Relaxed structures from a DFT study of Si substituting for Mo at the coincidence interface of tetragonal MoSi2(110) with N-terminated WC-type TaN(0001)

They can include metastable forms and reference structures, such as a clean host or a free molecule. Learned potentials proposed many of the starting structures, and made any amorphous part.

A slab (Mo25N36Si53Ta27), relaxed in r2SCAN with the first 30 atoms held:
141
Lattice="9.0347 0 0 4.4959 7.8367 0 0 0 36.56" pbc="T T F"
Ta 1.524 0.861 13.285
Ta 4.496 0.863 13.322
Ta 2.999 3.505 13.303
Ta 4.472 6.081 13.3
Ta 7.511 6.122 13.287
Ta 10.539 6.083 13.31
Ta 7.519 0.87 13.385
Ta 6.007 3.479 13.376
Ta 9.02 3.482 13.363
N 9.16 1.657 14.522
N 10.509 4.342 14.503
N 4.483 4.357 14.505
N 7.504 4.51 14.52
N 12.018 6.946 14.511
N 2.969 1.717 14.634
N 5.902 1.678 14.597
N 5.995 6.963 14.581
N 8.972 6.95 14.637
Si 9.589 1.343 16.235
Si 7.448 5.036 16.233
Si 5.285 6.551 16.226
Mo 7.471 7.817 16.174
Si 5.327 1.342 16.294
Si 2.987 2.552 16.283
Si 9.707 6.548 16.286
Mo 5.165 3.935 16.488
Mo 9.79 3.927 16.455
Mo 11.992 7.749 16.491
Si 11.974 5.192 16.64
Si 7.537 2.621 16.73
N 6.027 1.749 6.52
N 9.043 1.748 6.514
N 3.018 1.75 6.503
N 4.517 4.361 6.507
N 7.527 4.364 6.513
N 10.538 4.361 6.506
N 6.013 6.973 6.498
N 9.027 6.974 6.504
N 12.038 6.976 6.509
Ta 1.507 0.871 7.495
Ta 4.515 0.873 7.505
Ta 7.528 0.877 7.516
Ta 3.004 3.484 7.493
Ta 6.018 3.485 7.514
Ta 9.023 3.484 7.51
Ta 4.505 6.1 7.492
Ta 7.513 6.101 7.496
Ta 10.524 6.1 7.495
N 3.004 1.74 9.08
N 6.017 1.742 9.1
N 9.018 1.742 9.092
N 4.506 4.349 9.082
N 7.51 4.347 9.091
N 10.519 4.351 9.08
N 5.998 6.965 9.075
N 9.011 6.968 9.081
N 12.021 6.973 9.084
Ta 1.5 0.871 10.449
Ta 2.999 3.482 10.449
Ta 4.496 6.095 10.448
Ta 7.509 6.096 10.45
Ta 4.512 0.871 10.463
Ta 7.522 0.872 10.477
Ta 6.011 3.482 10.474
Ta 9.019 3.482 10.466
Ta 10.52 6.096 10.451
N 5.99 6.96 11.848
N 6.013 1.74 11.904
N 9.031 1.742 11.881
N 3.007 1.754 11.862
N 4.5 4.353 11.856
N 7.516 4.359 11.879
N 10.523 4.353 11.856
N 9.024 6.963 11.864
N 12.022 6.965 11.859
Si 6.376 7.182 18.544
Si 4.073 0.616 18.607
Mo 1.846 1.939 18.632
Mo 8.608 5.863 18.63
Si 8.63 0.599 18.667
Mo 6.338 1.929 18.706
Si 4.107 3.241 18.665
Si 10.847 4.54 18.712
Si 6.326 4.578 18.665
Mo 4.102 5.865 18.712
Si 10.863 7.177 18.668
Si 8.642 3.263 18.769
Si 5.233 1.286 20.944
Si 9.765 1.285 20.913
Si 2.953 2.578 20.905
Si 7.465 2.58 20.95
Mo 5.228 3.895 20.936
Mo 9.744 3.902 20.94
Si 7.491 5.223 20.915
Si 12.021 5.221 20.934
Si 5.211 6.51 20.934
Si 9.716 6.507 20.907
Mo 7.471 7.815 20.91
Mo 11.986 7.823 20.937
Si 4.09 0.622 23.182
Si 8.604 0.622 23.204
Mo 1.842 1.932 23.173
Mo 6.356 1.933 23.198
Si 8.625 3.249 23.201
Si 4.11 3.256 23.177
Si 6.339 4.547 23.184
Si 10.868 4.553 23.2
Mo 4.089 5.866 23.199
Mo 8.608 5.865 23.184
Si 6.352 7.171 23.194
Si 10.877 7.171 23.202
Si 9.742 1.285 25.442
Si 2.945 2.589 25.389
Mo 5.22 3.912 25.431
Mo 9.744 3.891 25.417
Si 7.515 5.215 25.419
Si 5.238 1.292 25.472
Si 7.466 2.591 25.468
Si 12.003 5.21 25.523
Si 5.204 6.504 25.504
Si 9.745 6.498 25.467
Mo 7.469 7.818 25.451
Mo 12 7.809 25.502
Mo 1.835 1.926 27.609
Si 3.999 3.198 27.579
Si 6.428 4.544 27.611
Mo 8.664 5.819 27.59
Si 4.11 0.582 27.712
Mo 6.284 2.003 27.656
Si 8.626 3.286 27.687
Si 6.484 7.02 27.747
Si 8.501 0.781 27.793
Mo 4.148 5.766 27.798
Si 10.843 7.175 27.845
Si 10.827 4.494 27.874
Mo 1.012 0.309 29.596
Si 5.336 3.547 29.569
Si 12.164 7.337 29.877
Si 2.231 2.596 29.963
Si 3.097 4.858 30.083
Si 5.302 5.769 30.31

A slab (Mo26N36Si52Ta27), relaxed in r2SCAN with the first 30 atoms held:
141
Lattice="9.0347 0 0 4.4959 7.8367 0 0 0 36.56" pbc="T T F"
Ta 1.524 0.861 13.285
Ta 4.496 0.863 13.322
Ta 2.999 3.505 13.303
Ta 4.472 6.081 13.3
Ta 7.511 6.122 13.287
Ta 10.539 6.083 13.31
Ta 7.519 0.87 13.385
Ta 6.007 3.479 13.376
Ta 9.02 3.482 13.363
N 9.16 1.657 14.522
N 10.509 4.342 14.503
N 4.483 4.357 14.505
N 7.504 4.51 14.52
N 12.018 6.946 14.511
N 2.969 1.717 14.634
N 5.902 1.678 14.597
N 5.995 6.963 14.581
N 8.972 6.95 14.637
Si 9.589 1.343 16.235
Si 7.448 5.036 16.233
Si 5.285 6.551 16.226
Mo 7.471 7.817 16.174
Si 5.327 1.342 16.294
Si 2.987 2.552 16.283
Si 9.707 6.548 16.286
Mo 5.165 3.935 16.488
Mo 9.79 3.927 16.455
Mo 11.992 7.749 16.491
Si 11.974 5.192 16.64
Si 7.537 2.621 16.73
N 6.027 1.749 6.52
N 9.043 1.748 6.514
N 3.018 1.75 6.503
N 4.517 4.361 6.507
N 7.527 4.364 6.513
N 10.538 4.361 6.506
N 6.013 6.973 6.498
N 9.027 6.974 6.504
N 12.038 6.976 6.509
Ta 1.507 0.871 7.495
Ta 4.515 0.873 7.505
Ta 7.528 0.877 7.516
Ta 3.004 3.484 7.493
Ta 6.018 3.485 7.514
Ta 9.023 3.484 7.51
Ta 4.505 6.1 7.492
Ta 7.513 6.101 7.496
Ta 10.524 6.1 7.495
N 3.004 1.74 9.08
N 6.017 1.742 9.1
N 9.018 1.742 9.092
N 4.506 4.349 9.082
N 7.51 4.347 9.091
N 10.519 4.351 9.08
N 5.998 6.965 9.075
N 9.011 6.968 9.081
N 12.021 6.973 9.084
Ta 1.5 0.871 10.449
Ta 2.999 3.482 10.449
Ta 4.496 6.095 10.448
Ta 7.509 6.096 10.45
Ta 4.512 0.871 10.463
Ta 7.522 0.872 10.477
Ta 6.011 3.482 10.474
Ta 9.019 3.482 10.466
Ta 10.52 6.096 10.451
N 5.99 6.96 11.848
N 6.013 1.74 11.904
N 9.031 1.742 11.881
N 3.007 1.754 11.862
N 4.5 4.353 11.856
N 7.516 4.359 11.879
N 10.523 4.353 11.855
N 9.024 6.963 11.864
N 12.022 6.965 11.859
Si 6.375 7.182 18.544
Si 4.073 0.616 18.606
Mo 1.846 1.939 18.63
Mo 8.608 5.863 18.63
Si 8.631 0.599 18.667
Mo 6.338 1.928 18.705
Si 4.107 3.241 18.666
Si 10.847 4.54 18.712
Si 6.327 4.579 18.665
Mo 4.102 5.866 18.712
Si 10.862 7.177 18.668
Si 8.642 3.263 18.769
Si 5.232 1.287 20.941
Si 9.768 1.287 20.917
Si 2.952 2.578 20.906
Si 7.465 2.581 20.946
Mo 5.228 3.894 20.933
Mo 9.744 3.902 20.938
Si 7.49 5.223 20.919
Si 12.022 5.221 20.934
Si 5.213 6.509 20.932
Si 9.714 6.505 20.91
Mo 7.47 7.816 20.908
Mo 11.986 7.824 20.938
Si 4.086 0.622 23.174
Si 8.609 0.623 23.197
Mo 1.843 1.936 23.181
Mo 6.352 1.938 23.194
Si 4.106 3.254 23.179
Si 8.624 3.252 23.191
Si 6.336 4.547 23.196
Si 10.865 4.553 23.202
Mo 4.093 5.858 23.189
Mo 8.604 5.863 23.184
Si 6.353 7.172 23.197
Si 10.874 7.169 23.201
Si 5.227 1.28 25.443
Si 2.959 2.595 25.435
Mo 9.75 3.903 25.416
Si 7.504 5.213 25.447
Si 9.739 1.294 25.46
Si 7.479 2.576 25.454
Mo 5.224 3.908 25.457
Si 12.016 5.216 25.494
Si 5.2 6.505 25.51
Si 9.732 6.505 25.483
Mo 7.464 7.818 25.452
Mo 12.003 7.803 25.46
Mo 6.335 1.903 27.616
Mo 1.839 2.003 27.633
Si 6.402 4.446 27.625
Si 4.16 0.563 27.732
Si 4.069 3.177 27.725
Si 8.644 3.262 27.701
Si 10.813 4.563 27.71
Mo 8.572 5.812 27.657
Si 10.871 7.14 27.748
Si 6.392 7.207 27.679
Si 8.514 0.727 27.823
Mo 4.09 5.893 27.779
Mo 0.989 0.374 29.707
Si 6.492 3.234 29.714
Mo 6.449 5.716 29.672
Si 4.203 4.209 29.897
Si 2.469 2.434 29.981
Si 3.998 6.432 30.335
